Relaxed crystal structures

CuBSeS (Pna21), relaxed in r2SCAN:
{"group": "Pna2_1", "cell": {"a": 6.024, "b": 7.161, "c": 5.758}, "sites": [["Cu", "4a", 0.1013, 0.6394, 0.983], ["B", "4a", 0.0571, 0.117, 0.9945], ["S", "4a", 0.054, 0.1007, 0.338], ["Se", "4a", 0.11, 0.6426, 0.3909]]}
